Relaxed structures: ZrSi2 on Si(110), with segregated Pt

The contact is strained to fit the semiconductor's face, in one or more orientations, and the learned potential PET-MAD chose the terminations. DFT then relaxed each cell, with the semiconductor's middle held.

A periodic cell with two interfaces (Pt4Si174Zr36), relaxed in r2SCAN:
214
Lattice="7.6929 0 0 0 10.8794 0 1.9053 4.5118 47.4457" pbc="T T T"
Si 1.923 2.72 0
Si 5.77 2.72 0
Si 0 4.08 0
Si 3.846 4.08 0
Si 1.923 8.159 0
Si 5.77 8.159 0
Si 0 9.519 0
Si 3.846 9.519 0
Si 1.923 1.36 1.923
Si 5.77 1.36 1.923
Si 3.846 5.44 1.923
Si 7.693 5.44 1.923
Si 1.923 6.8 1.923
Si 5.77 6.8 1.923
Si 3.846 10.879 1.923
Si 7.693 10.879 1.923
Si 1.923 2.72 3.846
Si 5.77 2.72 3.846
Si 3.846 4.08 3.846
Si 7.693 4.08 3.846
Si 1.923 8.159 3.846
Si 5.77 8.159 3.846
Si 3.846 9.519 3.846
Si 7.693 9.519 3.846
Si 1.921 1.339 5.768
Si 5.767 1.339 5.768
Si 3.844 5.447 5.783
Si 7.69 5.45 5.772
Si 1.922 6.814 5.774
Si 5.766 6.814 5.774
Si 3.844 10.86 5.769
Si 7.69 10.857 5.774
Si 1.92 2.703 7.682
Si 5.764 2.703 7.682
Si 3.842 4.039 7.685
Si 7.688 4.034 7.658
Si 1.922 8.152 7.716
Si 5.762 8.152 7.716
Si 3.842 9.541 7.723
Si 7.689 9.539 7.733
Si 7.687 5.326 9.603
Si 1.92 6.663 9.567
Si 5.761 6.663 9.567
Si 3.84 10.993 9.6
Si 7.687 10.99 9.614
Si 1.92 1.473 9.685
Si 5.76 1.474 9.686
Si 3.841 5.307 9.66
Si 1.911 8.144 11.335
Si 5.765 8.144 11.335
Si 3.838 9.457 11.33
Si 7.685 9.467 11.362
Si 1.924 2.763 11.7
Si 5.752 2.763 11.7
Si 7.683 4.281 11.77
Si 3.836 4.313 11.861
Pt 7.683 2.143 13.196
Pt 3.838 2.311 13.288
Si 7.684 6.09 13.456
Si 3.837 10.137 13.536
Si 7.684 10.274 13.532
Si 3.837 6.002 13.566
Si 1.975 7.554 13.593
Si 5.7 7.553 13.593
Si 1.969 11.674 13.761
Si 5.707 11.673 13.763
Si 7.685 4.049 14.569
Si 3.838 4.051 15.114
Zr 1.941 9.58 15.613
Zr 5.735 9.58 15.613
Zr 1.857 5.875 15.795
Zr 5.819 5.874 15.795
Zr 1.86 2.352 15.91
Zr 5.817 2.352 15.91
Si 3.838 7.701 16.479
Si 7.684 7.75 16.486
Si 3.838 11.397 16.543
Si 7.685 11.361 16.547
Si 7.685 4.129 16.865
Si 3.838 5.76 17.848
Si 3.838 2.489 17.865
Si 3.838 9.548 17.99
Si 7.684 9.551 18.108
Si 7.685 2.233 18.237
Si 7.685 6.016 18.21
Zr 1.963 7.737 18.827
Zr 5.713 7.737 18.827
Zr 1.894 4.12 18.91
Zr 5.783 4.12 18.91
Zr 1.959 11.361 18.855
Zr 5.717 11.361 18.854
Si 1.923 2.286 21.013
Si 5.754 2.286 21.012
Si 3.838 4.131 20.998
Si 7.685 4.123 20.997
Si 1.931 5.948 21.008
Si 5.745 5.948 21.008
Si 3.838 7.737 20.97
Si 7.685 7.748 20.971
Si 1.92 9.553 20.985
Si 5.757 9.553 20.985
Si 3.838 11.383 20.973
Si 7.684 11.375 20.972
Zr 3.838 2.301 23.141
Zr 7.685 2.296 23.134
Zr 3.838 5.94 23.146
Zr 7.685 5.941 23.134
Zr 3.838 9.552 23.126
Zr 7.685 9.555 23.12
Si 1.914 4.118 23.898
Si 5.763 4.118 23.898
Si 1.914 7.746 23.898
Si 5.763 7.746 23.898
Si 1.917 11.366 23.891
Si 5.761 11.366 23.891
Si 1.914 5.932 25.463
Si 5.764 5.931 25.463
Si 1.916 9.559 25.46
Si 5.761 9.559 25.46
Si 1.915 13.178 25.462
Si 5.762 13.178 25.462
Zr 3.839 4.111 26.215
Zr 7.685 4.109 26.227
Zr 3.839 7.752 26.215
Zr 7.685 7.754 26.223
Zr 3.839 11.366 26.23
Zr 7.685 11.365 26.234
Si 1.922 4.098 28.346
Si 5.755 4.097 28.346
Si 3.839 5.941 28.361
Si 7.686 5.931 28.361
Si 1.931 7.759 28.351
Si 5.746 7.76 28.351
Si 3.839 9.548 28.389
Si 7.685 9.563 28.387
Si 1.921 11.362 28.373
Si 5.756 11.362 28.373
Si 3.839 13.194 28.384
Si 7.685 13.185 28.387
Zr 1.894 5.928 30.451
Zr 5.783 5.928 30.45
Zr 1.963 9.547 30.533
Zr 5.715 9.547 30.534
Zr 1.96 13.169 30.504
Zr 5.717 13.17 30.505
Si 7.685 4.041 31.124
Si 7.685 7.825 31.153
Si 7.685 11.36 31.257
Si 3.839 11.356 31.371
Si 3.839 4.296 31.497
Si 3.839 7.566 31.514
Si 7.685 5.936 32.498
Si 3.839 13.204 32.821
Si 7.685 13.169 32.816
Si 3.839 9.509 32.882
Si 7.685 9.557 32.878
Zr 1.861 4.158 33.455
Zr 5.816 4.159 33.454
Zr 1.859 7.682 33.569
Zr 5.818 7.682 33.568
Zr 1.941 11.387 33.752
Zr 5.736 11.386 33.753
Si 3.839 5.856 34.258
Si 7.684 5.857 34.794
Si 1.967 13.48 35.605
Si 5.706 13.48 35.604
Si 3.838 7.808 35.802
Si 1.976 9.361 35.772
Si 5.701 9.359 35.773
Si 3.836 11.943 35.828
Si 7.683 12.079 35.835
Si 7.685 7.896 35.909
Pt 3.837 4.116 36.079
Pt 7.683 3.954 36.167
Si 3.837 6.117 37.508
Si 7.684 6.085 37.595
Si 1.923 4.563 37.668
Si 5.751 4.564 37.668
Si 1.909 9.948 38.031
Si 5.762 9.948 38.032
Si 3.836 11.26 38.034
Si 7.682 11.27 38.004
Si 3.834 7.114 39.709
Si 1.914 14.149 39.683
Si 5.754 14.15 39.682
Si 7.681 7.132 39.762
Si 1.913 8.47 39.802
Si 5.755 8.47 39.802
Si 3.834 12.789 39.769
Si 7.68 12.786 39.757
Si 7.678 11.339 41.646
Si 1.911 4.506 41.681
Si 5.753 4.506 41.681
Si 3.832 5.843 41.683
Si 7.678 5.834 41.702
Si 1.911 9.947 41.663
Si 5.752 9.948 41.663
Si 3.832 11.34 41.651
Si 3.829 7.232 43.599
Si 7.675 7.232 43.599
Si 1.905 8.592 43.599
Si 5.752 8.592 43.599
Si 3.829 12.671 43.599
Si 7.675 12.671 43.599
Si 1.905 14.031 43.599
Si 5.752 14.031 43.599
Si 1.905 4.512 45.522
Si 5.752 4.512 45.522
Si 3.829 5.872 45.522
Si 7.675 5.872 45.522
Si 1.905 9.951 45.522
Si 5.752 9.951 45.522
Si 3.829 11.311 45.522
Si 7.675 11.311 45.522

A periodic cell with two interfaces (Pt4Si146Zr24), relaxed in r2SCAN:
174
Lattice="7.6929 0 0 0 10.8794 0 -2.819 -1.852 39.159" pbc="T T T"
Si 1.923 2.72 0
Si 5.77 2.72 0
Si 0 4.08 0
Si 3.846 4.08 0
Si 1.923 8.159 0
Si 5.77 8.159 0
Si 0 9.519 0
Si 3.846 9.519 0
Si 0 0 1.923
Si 3.846 0 1.923
Si 1.923 1.36 1.923
Si 5.77 1.36 1.923
Si 0 5.44 1.923
Si 3.846 5.44 1.923
Si 1.923 6.8 1.923
Si 5.77 6.8 1.923
Si 1.923 2.72 3.846
Si 5.77 2.72 3.846
Si 0 4.08 3.846
Si 3.846 4.08 3.846
Si 1.923 8.159 3.846
Si 5.77 8.159 3.846
Si 0 9.519 3.846
Si 3.846 9.519 3.846
Si 0.004 -0.025 5.783
Si 3.847 -0.013 5.756
Si 1.919 1.343 5.793
Si 5.773 1.35 5.757
Si 0.015 5.463 5.762
Si 3.837 5.452 5.769
Si 1.932 6.821 5.79
Si 5.773 6.803 5.771
Si 5.764 2.815 7.592
Si 1.895 2.711 7.724
Si 0.02 4.101 7.674
Si 3.793 4.086 7.689
Si 5.8 8.098 7.738
Si 0.029 9.475 7.707
Si 3.875 9.478 7.651
Si 1.955 8.121 7.77
Si 3.842 0.17 9.384
Si 5.798 1.442 9.45
Si -0.011 0.067 9.536
Si 1.911 1.439 9.736
Si 0.036 5.39 9.651
Si 3.832 5.368 9.661
Si 5.77 6.714 9.661
Si 1.899 6.808 9.764
Si 4.025 9.865 11.298
Si 6.043 2.55 11.495
Si -0.598 9.852 11.511
Si 0.247 3.966 11.557
Pt 5.475 8.041 11.569
Si 3.98 4.101 11.69
Pt 0.792 7.878 11.752
Si 2.118 2.509 11.917
Si 3.132 7.547 12.177
Si 2.054 9.83 12.511
Si 6.666 0.663 13.201
Si 6.696 4.349 13.512
Si -0.886 7.822 13.529
Zr 4.585 2.496 13.803
Zr 4.657 6.061 13.877
Zr 4.62 9.703 13.913
Zr 1.558 0.693 14.523
Zr 1.557 4.244 14.533
Zr 1.664 7.935 14.629
Si -0.54 2.456 15.028
Si -0.455 6.083 15.131
Si -0.503 9.743 15.059
Si 4.262 0.67 15.766
Si 4.306 4.262 15.78
Si 4.307 7.902 15.821
Si 2.775 2.474 16.14
Si 2.819 6.072 16.129
Si 2.803 9.736 16.187
Si -0.039 0.669 16.852
Si -0.024 4.247 16.87
Si -0.033 7.928 16.893
Zr 5.532 2.465 17.376
Zr 5.558 6.075 17.395
Zr 5.547 9.739 17.399
Zr 2.472 0.668 18.149
Zr 2.478 4.28 18.149
Zr 2.482 7.903 18.153
Si 0.369 2.468 18.663
Si 0.384 6.085 18.677
Si 0.38 9.731 18.673
Si 5.206 0.659 19.383
Si 5.212 4.272 19.377
Si 5.211 7.909 19.379
Si 3.716 9.728 19.749
Si 3.714 2.469 19.751
Si 3.719 6.089 19.756
Si 0.854 0.66 20.468
Si 0.85 4.276 20.477
Si 0.852 7.914 20.456
Zr -1.255 2.467 20.99
Zr -1.257 6.087 20.989
Zr -1.24 9.726 20.987
Zr 3.383 0.664 21.748
Zr 3.379 4.268 21.739
Zr 3.378 7.92 21.729
Si 1.266 6.112 22.241
Si 1.248 2.445 22.256
Si 1.273 9.729 22.269
Si -1.551 0.656 23.005
Si -1.624 4.272 23.006
Si -1.605 7.907 22.964
Si 4.631 9.74 23.335
Si 4.608 2.458 23.395
Si 4.565 6.107 23.374
Si 1.7 4.273 24.02
Si 1.733 0.627 24.115
Si 1.742 7.928 24.056
Zr -0.407 6.087 24.513
Zr -0.341 2.452 24.571
Zr -0.345 9.679 24.575
Zr 4.312 0.644 25.348
Zr 4.262 4.293 25.332
Zr 4.25 7.985 25.26
Si 2.212 2.544 25.603
Si 2.069 6.03 25.609
Si 2.206 -1.115 25.937
Si -0.46 7.644 26.717
Pt -1.778 -1.156 26.922
Si -1.727 5.621 27.215
Si -1.092 1.037 27.402
Si 4.668 2.436 27.506
Pt 3.421 6.279 27.492
Si 0.969 2.199 27.578
Si 1.705 7.978 27.611
Si 2.832 0.743 27.675
Si 5.066 7.794 28.013
Si -0.772 -0.4 29.424
Si 0.992 3.666 29.445
Si -1.038 4.867 29.408
Si 2.929 5.025 29.437
Si 4.738 3.525 29.608
Si 1.17 9.113 29.593
Si 3.056 -0.426 29.689
Si 5.013 9.165 29.826
Si -0.835 0.901 31.421
Si 1.038 2.311 31.416
Si -0.918 6.281 31.362
Si 2.932 6.29 31.431
Si 1.014 7.653 31.434
Si 4.905 2.214 31.516
Si 2.957 0.943 31.553
Si 4.872 7.642 31.58
Si -0.878 -0.478 33.359
Si 2.928 -0.501 33.403
Si 1.036 3.606 33.383
Si 4.901 3.611 33.402
Si -0.877 4.973 33.352
Si 2.961 4.958 33.381
Si 1.011 9.003 33.377
Si 4.879 9.05 33.434
Si -0.896 0.868 35.313
Si 2.951 0.868 35.313
Si 1.027 2.228 35.313
Si 4.874 2.228 35.313
Si -0.896 6.307 35.313
Si 2.951 6.307 35.313
Si 1.027 7.667 35.313
Si 4.874 7.667 35.313
Si -0.896 -0.492 37.236
Si 2.951 -0.492 37.236
Si 1.027 3.588 37.236
Si 4.874 3.588 37.236
Si -0.896 4.948 37.236
Si 2.951 4.948 37.236
Si 1.027 9.027 37.236
Si 4.874 9.027 37.236

A periodic cell with two interfaces (Pt4Si148Zr24), relaxed in r2SCAN:
176
Lattice="0 5.4397 0 -15.3857 0 0 0.007 2.3031 39.8973" pbc="T T T"
Si -13.462 2.72 0
Si -9.616 2.72 0
Si -5.77 2.72 0
Si -1.923 2.72 0
Si -11.539 4.08 0
Si -7.693 4.08 0
Si -3.846 4.08 0
Si 0 4.08 0
Si -13.462 1.36 1.923
Si -9.616 1.36 1.923
Si -5.77 1.36 1.923
Si -1.923 1.36 1.923
Si -11.539 5.44 1.923
Si -7.693 5.44 1.923
Si -3.846 5.44 1.923
Si 0 5.44 1.923
Si -13.462 2.72 3.846
Si -9.616 2.72 3.846
Si -5.77 2.72 3.846
Si -1.923 2.72 3.846
Si -11.539 4.08 3.846
Si -7.693 4.08 3.846
Si -3.846 4.08 3.846
Si 0 4.08 3.846
Si -9.619 1.317 5.729
Si -11.566 5.464 5.744
Si -5.761 1.334 5.753
Si -13.508 1.382 5.774
Si -1.917 1.398 5.807
Si -7.685 5.424 5.755
Si -3.835 5.434 5.785
Si -0.024 5.428 5.827
Si -9.62 2.667 7.635
Si -11.527 4.031 7.592
Si -7.705 3.987 7.612
Si -5.782 2.661 7.684
Si -13.522 2.823 7.667
Si -3.886 4.059 7.707
Si -1.916 2.78 7.751
Si -0.041 4.253 7.895
Si -13.408 1.227 9.349
Si -9.566 1.279 9.52
Si -7.739 5.247 9.549
Si -11.47 5.333 9.542
Si -5.894 1.257 9.581
Si -1.946 1.304 9.58
Si -3.908 5.436 9.611
Pt -15.342 5.475 9.957
Pt -11.432 1.769 11.296
Si -13.864 1.807 11.649
Si -6.494 2.224 11.626
Si -11.754 4.158 11.552
Si -8.926 2.059 11.697
Si -2.212 2.299 11.73
Si -7.854 4.243 11.692
Si -14.125 4.324 11.665
Si -3.681 4.289 11.651
Si -1.286 4.546 11.744
Zr -0.009 3.094 13.746
Zr -10.231 3.254 13.726
Zr -5.134 3.271 13.722
Zr -12.805 5.775 13.734
Zr -2.569 5.868 13.816
Zr -7.681 6.051 13.776
Si 0.004 5.826 14.42
Si -12.806 3.111 14.515
Si -2.567 3.163 14.511
Si -7.696 3.29 14.532
Si -10.243 5.939 14.497
Si -5.138 5.969 14.497
Si -14.11 1.765 16.002
Si -8.975 1.843 16.024
Si -11.521 4.538 16.014
Si -6.404 4.598 16.042
Si -1.276 4.556 16.03
Si -3.85 1.855 16.05
Zr -11.534 1.812 16.848
Zr -1.272 1.818 16.837
Zr -14.099 4.525 16.844
Zr -6.409 1.855 16.855
Zr -8.973 4.564 16.858
Zr -3.85 4.568 16.852
Si -15.376 3.173 18.963
Si -12.814 3.198 18.98
Si -10.257 3.187 18.98
Si -7.695 3.212 18.996
Si -5.127 3.218 18.978
Si -2.558 3.167 18.98
Si -15.38 5.903 18.978
Si -12.819 5.892 18.966
Si -10.252 5.932 18.994
Si -7.691 5.922 18.981
Si -5.126 5.905 18.982
Si -2.559 5.92 18.976
Zr -14.098 1.821 21.102
Zr -3.836 1.817 21.108
Zr -8.973 1.859 21.116
Zr -1.276 4.529 21.106
Zr -11.538 4.573 21.112
Zr -6.413 4.567 21.122
Si -11.55 1.847 21.947
Si -6.409 1.829 21.93
Si -1.281 1.787 21.92
Si -14.097 4.542 21.938
Si -3.835 4.53 21.91
Si -8.962 4.619 21.958
Si -15.375 3.093 23.432
Si -5.119 3.221 23.45
Si -10.266 3.273 23.448
Si -12.828 5.884 23.464
Si -2.547 5.855 23.466
Si -7.689 5.997 23.541
Zr -5.116 5.955 24.145
Zr -12.84 3.128 24.24
Zr -2.553 3.115 24.243
Zr -7.677 3.29 24.216
Zr -0.003 5.772 24.191
Zr -10.266 6.049 24.229
Si -6.398 1.838 26.217
Si -5.466 4.082 26.232
Si -15.211 2.14 26.278
Si -8.945 2.061 26.298
Si -4.001 2.088 26.311
Si -1.187 4.157 26.341
Si -14.142 4.325 26.272
Si -9.21 4.574 26.315
Si -11.317 2.223 26.417
Pt -11.639 4.612 26.675
Pt -7.726 6.343 28
Si -5.736 5.076 28.382
Si -1.785 5.124 28.387
Si -3.772 6.382 28.353
Si -11.597 6.488 28.429
Si -15.325 6.576 28.425
Si -13.501 5.101 28.453
Si -9.658 5.154 28.619
Si -7.642 2.129 30.058
Si -5.764 3.598 30.208
Si -3.793 2.323 30.254
Si -9.548 3.557 30.301
Si -13.446 3.719 30.345
Si -1.896 3.723 30.287
Si -11.542 2.347 30.384
Si -15.36 2.394 30.367
Si -5.762 4.983 32.146
Si -7.66 6.38 32.116
Si -9.564 4.992 32.199
Si -1.918 5.053 32.217
Si -11.5 6.36 32.241
Si -3.847 6.388 32.176
Si 0.005 6.409 32.236
Si -13.449 5.067 32.256
Si -11.509 2.311 34.14
Si -7.667 2.278 34.089
Si -3.851 2.298 34.116
Si 0.003 2.321 34.149
Si -13.447 3.658 34.137
Si -9.58 3.655 34.132
Si -5.764 3.671 34.109
Si -1.927 3.667 34.125
Si -13.456 5.023 36.051
Si -9.609 5.023 36.051
Si -5.763 5.023 36.051
Si -1.916 5.023 36.051
Si -11.532 6.383 36.051
Si -7.686 6.383 36.051
Si -3.839 6.383 36.051
Si 0.007 6.383 36.051
Si -11.532 2.303 37.974
Si -7.686 2.303 37.974
Si -3.839 2.303 37.974
Si 0.007 2.303 37.974
Si -13.456 3.663 37.974
Si -9.609 3.663 37.974
Si -5.763 3.663 37.974
Si -1.916 3.663 37.974

A periodic cell with two interfaces (Pt4Si155Zr28), relaxed in r2SCAN:
187
Lattice="7.6929 5.4397 0 -7.6929 5.4397 0 -3.2586 0.3684 42.0543" pbc="T T T"
Si -1.923 2.72 0
Si 1.923 2.72 0
Si -3.846 4.08 0
Si 0 4.08 0
Si 3.846 4.08 0
Si -1.923 8.159 0
Si 1.923 8.159 0
Si 0 9.519 0
Si -1.923 1.36 1.923
Si -7.693 5.44 1.923
Si -3.846 5.44 1.923
Si 0 5.44 1.923
Si 3.846 5.44 1.923
Si -5.77 6.8 1.923
Si -1.923 6.8 1.923
Si 1.923 6.8 1.923
Si -1.923 2.72 3.846
Si 1.923 2.72 3.846
Si -3.846 4.08 3.846
Si 0 4.08 3.846
Si 3.846 4.08 3.846
Si -1.923 8.159 3.846
Si 1.923 8.16 3.846
Si 0 9.519 3.846
Si 1.92 6.787 5.746
Si -1.916 1.36 5.767
Si -7.715 5.405 5.815
Si -3.842 5.446 5.767
Si 0.007 5.429 5.782
Si 3.855 5.432 5.76
Si -5.788 6.772 5.761
Si -1.912 6.792 5.779
Si 3.856 3.991 7.629
Si 1.911 8.177 7.622
Si -1.924 2.743 7.671
Si 1.925 2.662 7.694
Si -3.856 4.099 7.689
Si 0.032 4.074 7.724
Si -1.928 8.055 7.771
Si -0.037 9.49 7.787
Si 3.852 5.489 9.404
Si -1.919 1.374 9.58
Si -5.714 6.726 9.617
Si 2.102 7.016 9.618
Si -7.686 5.477 9.719
Si -1.991 6.618 9.71
Si -3.946 5.146 9.815
Si 0.024 5.283 9.755
Pt -4.691 3.301 11.258
Si 3.649 4.261 11.347
Si 1.735 2.749 11.437
Si -2.35 2.819 11.385
Si -1.98 8.199 11.514
Zr 0.5 6.989 11.783
Si -0.211 9.792 11.811
Pt -0.228 4.052 11.86
Si 1.636 8.844 13.237
Si 1.565 5.053 13.291
Si -5.948 6.723 13.308
Zr 3.836 6.812 13.434
Zr -3.708 4.997 13.458
Si -1.648 6.839 13.532
Si -1.712 10.496 13.508
Si -1.639 3.169 13.623
Zr -3.836 8.624 13.621
Si -1.598 1.369 15.221
Si -4.669 3.229 15.228
Zr 0.643 3.228 15.205
Zr -7.06 5.066 15.22
Zr 0.631 6.914 15.22
Si -1.574 8.681 15.236
Si -1.575 5.033 15.288
Si 2.94 5.057 15.257
Si -4.688 6.808 15.292
Si -1.572 3.222 17.108
Zr -3.772 5.019 17.087
Si 1.441 5.048 17.077
Si -6.233 6.852 17.08
Si -1.569 6.858 17.096
Zr 3.914 6.854 17.079
Zr -3.792 8.672 17.082
Si 1.505 8.677 17.063
Si -1.571 10.471 17.112
Si -1.588 1.399 18.902
Si -4.671 3.219 18.906
Zr 0.614 3.227 18.905
Zr -7.069 5.036 18.907
Si -1.583 5.037 18.906
Si 3.015 5.038 18.891
Si -4.678 6.85 18.899
Zr 0.616 6.86 18.904
Si -1.585 8.665 18.903
Si -1.587 3.221 20.738
Zr -3.774 5.036 20.736
Si 1.512 5.029 20.726
Si -1.587 6.846 20.733
Zr 3.913 6.84 20.725
Si -6.193 6.853 20.731
Zr -3.777 8.662 20.724
Si 1.512 8.657 20.735
Si -1.58 10.47 20.734
Zr 0.613 3.219 22.541
Zr -7.073 5.04 22.543
Zr 0.611 6.835 22.54
Si -1.584 1.404 22.568
Si -4.637 3.219 22.553
Si -1.596 5.037 22.568
Si 3.044 5.015 22.556
Si -4.66 6.86 22.563
Si -1.586 8.649 22.574
Si 1.507 8.633 24.349
Si -1.57 10.451 24.343
Si -1.584 3.241 24.379
Zr -3.795 5.045 24.412
Si 1.52 5.019 24.369
Si -1.58 6.825 24.374
Zr 3.911 6.827 24.368
Si -6.178 6.876 24.378
Zr -3.78 8.659 24.44
Zr -7.047 5.002 26.106
Si -1.591 1.436 26.214
Si -4.719 3.173 26.222
Zr 0.632 3.241 26.23
Si 2.982 5.058 26.247
Zr 0.625 6.823 26.156
Si -1.598 5.013 26.288
Si -1.543 8.617 26.269
Si -4.862 6.871 26.355
Si -1.627 10.565 27.825
Si -1.639 3.144 27.998
Zr -3.834 4.997 27.972
Si -6.14 3.245 28.121
Si -1.636 6.789 28.076
Zr 3.846 6.812 28.063
Zr -3.686 8.716 28.061
Si 1.579 4.942 28.173
Si -6.031 7.318 28.467
Si -7.208 5.365 28.859
Pt 0.48 6.8 29.128
Pt -5.046 2.998 30.248
Si -1.317 3.278 30.402
Si -1.311 8.258 30.45
Si 0.57 4.688 30.532
Si -5.309 8.569 30.537
Si -3.279 9.834 30.463
Si -3.282 4.509 30.6
Si -7.102 4.136 30.794
Si -1.315 1.734 32.266
Si 4.415 5.848 32.35
Si 2.518 7.301 32.32
Si -5.214 7.144 32.426
Si -7.118 5.765 32.497
Si -3.297 5.797 32.519
Si 0.626 5.893 32.531
Si -1.385 7.123 32.499
Si -1.338 3.074 34.277
Si -5.19 8.536 34.338
Si -3.27 9.915 34.314
Si -5.174 3.069 34.353
Si -7.106 4.433 34.418
Si -3.271 4.429 34.403
Si 0.584 4.447 34.377
Si -1.358 8.548 34.368
Si -1.337 1.74 36.248
Si -7.105 5.822 36.303
Si -3.254 5.807 36.3
Si 0.578 5.808 36.295
Si 4.431 5.812 36.268
Si -5.174 7.175 36.274
Si -1.343 7.174 36.286
Si 2.506 7.162 36.281
Si -5.182 3.088 38.208
Si -1.335 3.088 38.208
Si -7.105 4.448 38.208
Si -3.259 4.448 38.208
Si 0.588 4.448 38.208
Si -5.182 8.528 38.208
Si -1.335 8.528 38.208
Si -3.259 9.888 38.208
Si -1.335 1.728 40.131
Si -7.105 5.808 40.131
Si -3.259 5.808 40.131
Si 0.588 5.808 40.131
Si 4.434 5.808 40.131
Si -5.182 7.168 40.131
Si -1.335 7.168 40.131
Si 2.511 7.168 40.131
